Relaxed surfaces of CaMn4O5 (I4/m)

Miller indices refer to the conventional cell with roughly a = 7.1 Å, c = 4.5 Å. A slab's termination, or an adsorbate's site, needn't be the most stable one. Unless it was free, the lattice is the bulk crystal's, which may come from another functional.

A (001) slab (10 Ca, 40 Mn and 50 O atoms), relaxed in r2SCAN+U:
100
Lattice="7.0861 0 0 0.0844 14.2309 0 0 0 24.1554" pbc="T T F"
Ca 7.127 7.113 7.424
Ca 7.169 14.228 7.424
O 3.564 3.558 7.53
O 3.606 10.674 7.53
O 2.198 0.79 7.581
Mn 4.225 1.454 7.618
O 6.305 2.2 7.573
Mn 1.457 2.865 7.605
Mn 5.69 4.239 7.621
O 0.823 4.91 7.578
Mn 2.91 5.666 7.606
O 4.931 6.322 7.574
O 2.24 7.905 7.581
Mn 4.267 8.569 7.618
O 6.347 9.316 7.573
Mn 1.499 9.981 7.605
Mn 5.732 11.354 7.621
O 0.866 12.026 7.578
Mn 2.953 12.781 7.606
O 4.974 13.437 7.574
O 7.063 0.011 9.746
O 7.106 7.127 9.746
Mn 2.107 0.718 9.805
O 4.286 1.373 9.818
Mn 6.38 2.134 9.779
O 1.349 2.811 9.814
Ca 3.543 3.569 9.832
O 5.735 4.325 9.822
Mn 0.698 5.002 9.8
O 2.8 5.764 9.817
Mn 4.971 6.424 9.779
Mn 2.149 7.833 9.805
O 4.328 8.489 9.818
Mn 6.422 9.25 9.779
O 1.391 9.927 9.814
Ca 3.586 10.684 9.832
O 5.777 11.441 9.822
Mn 0.74 12.117 9.8
O 2.842 12.88 9.817
Mn 5.013 13.539 9.779
Ca 7.044 0.02 12.078
O 2.146 0.783 12.079
Mn 4.206 1.43 12.091
O 6.294 2.211 12.08
Mn 1.363 2.87 12.065
O 3.522 3.578 12.078
Mn 5.681 4.285 12.09
O 0.75 4.945 12.075
Mn 2.839 5.726 12.065
O 4.898 6.372 12.077
Ca 7.086 7.136 12.078
O 2.188 7.899 12.079
Mn 4.248 8.545 12.091
O 6.336 9.326 12.08
Mn 1.405 9.986 12.065
O 3.564 10.693 12.078
Mn 5.723 11.401 12.09
O 0.793 12.06 12.075
Mn 2.881 12.841 12.065
O 4.941 13.488 12.077
O 4.245 1.391 14.339
O 1.31 2.83 14.334
Ca 3.501 3.587 14.324
O 5.696 4.344 14.342
O 2.758 5.782 14.337
O 4.287 8.507 14.339
O 1.352 9.946 14.334
Ca 3.543 10.702 14.324
O 5.738 11.46 14.342
O 2.8 12.898 14.337
O 7.025 0.029 14.409
Mn 2.073 0.732 14.376
Mn 6.346 2.154 14.355
Mn 0.664 5.021 14.377
Mn 4.937 6.438 14.351
O 7.067 7.144 14.409
Mn 2.115 7.847 14.376
Mn 6.388 9.269 14.355
Mn 0.706 12.137 14.377
Mn 4.979 13.553 14.351
Mn 4.134 1.49 16.55
Mn 1.354 2.917 16.534
Mn 2.82 5.702 16.538
Mn 4.176 8.605 16.55
Mn 1.396 10.032 16.534
Mn 2.862 12.817 16.538
O 2.113 0.834 16.581
O 6.221 2.245 16.577
O 3.48 3.597 16.625
Mn 5.587 4.29 16.551
O 0.74 4.955 16.582
O 4.847 6.366 16.574
O 2.155 7.949 16.581
O 6.263 9.361 16.577
O 3.523 10.713 16.625
Mn 5.63 11.406 16.551
O 0.782 12.071 16.582
O 4.889 13.481 16.574
Ca 7.003 0.043 16.732
Ca 7.045 7.158 16.732

A (310) slab (10 Ca, 40 Mn and 50 O atoms), relaxed in r2SCAN+U:
100
Lattice="9.1098 0 0 2.36 11.2285 0 0 0 24.162" pbc="T T F"
Ca 2.296 4.499 7.455
Ca 6.851 4.499 7.455
O 2.282 2.128 7.598
O 6.837 2.128 7.598
O 4.573 4.541 7.583
O 9.128 4.541 7.583
O 2.307 6.874 7.649
O 6.862 6.874 7.649
Mn 2.32 9.021 7.65
O 4.603 9.032 7.565
Mn 6.875 9.021 7.65
O 9.158 9.032 7.565
Mn 4.585 2.146 7.672
Mn 9.14 2.146 7.672
Mn 4.583 6.822 7.672
Mn 9.138 6.822 7.672
Mn 4.631 11.214 7.661
O 6.896 11.204 7.685
Mn 9.186 11.214 7.661
O 11.451 11.204 7.685
Mn 2.249 2.277 9.813
O 4.541 2.293 9.766
Mn 6.804 2.277 9.813
O 9.096 2.293 9.766
O 2.278 4.485 9.829
Mn 4.566 4.532 9.77
O 6.833 4.485 9.829
Mn 9.121 4.532 9.77
Mn 2.301 6.734 9.819
O 4.574 6.702 9.818
Mn 6.856 6.734 9.819
O 9.129 6.702 9.818
Mn 4.506 0.042 9.866
Mn 9.061 0.042 9.866
O 2.244 0.11 9.896
O 6.799 0.11 9.896
O 2.31 9.041 9.866
Ca 4.587 9.024 9.882
O 6.865 9.041 9.866
Ca 9.142 9.024 9.882
Mn 2.25 4.55 12.026
Mn 6.805 4.55 12.026
O 2.281 6.809 11.967
O 6.836 6.809 11.967
Mn 2.243 0.04 12.136
Mn 6.798 0.04 12.136
O 2.247 2.295 12.081
Ca 4.524 2.295 12.081
O 6.801 2.295 12.081
Ca 9.079 2.295 12.081
O 4.537 4.617 12.071
O 9.092 4.617 12.071
Mn 4.544 6.769 12.063
Mn 9.099 6.769 12.063
Mn 2.309 9.049 12.099
Mn 6.864 9.049 12.099
O 6.871 11.201 12.091
O 11.426 11.201 12.091
O 4.572 9.009 12.195
O 9.127 9.009 12.195
O 2.215 0.104 14.333
O 6.77 0.104 14.333
Mn 2.244 2.313 14.349
Mn 6.798 2.313 14.349
O 2.249 4.48 14.266
Mn 4.542 4.547 14.296
O 6.804 4.48 14.266
Mn 9.097 4.547 14.296
Ca 2.266 6.794 14.28
O 4.543 6.777 14.296
Ca 6.821 6.794 14.28
O 9.098 6.777 14.296
O 2.279 9.116 14.344
Mn 4.552 9.084 14.343
O 6.834 9.116 14.344
Mn 9.107 9.084 14.343
Mn 4.482 0.058 14.392
Mn 9.037 0.058 14.392
O 4.507 2.297 14.396
O 9.062 2.297 14.396
Mn 4.463 2.444 16.49
Mn 9.018 2.444 16.49
Mn 2.222 4.604 16.501
O 4.512 4.614 16.477
Mn 6.777 4.604 16.501
O 9.067 4.614 16.477
Mn 4.533 6.797 16.512
Mn 9.088 6.797 16.512
O 4.546 8.944 16.513
O 9.101 8.944 16.513
Mn 2.27 8.996 16.49
Mn 6.825 8.996 16.49
O 4.475 0.048 16.579
O 9.03 0.048 16.579
O 2.211 2.461 16.564
O 6.766 2.461 16.564
O 2.25 6.786 16.597
O 6.805 6.786 16.597
Ca 2.197 0.09 16.707
Ca 6.752 0.09 16.707
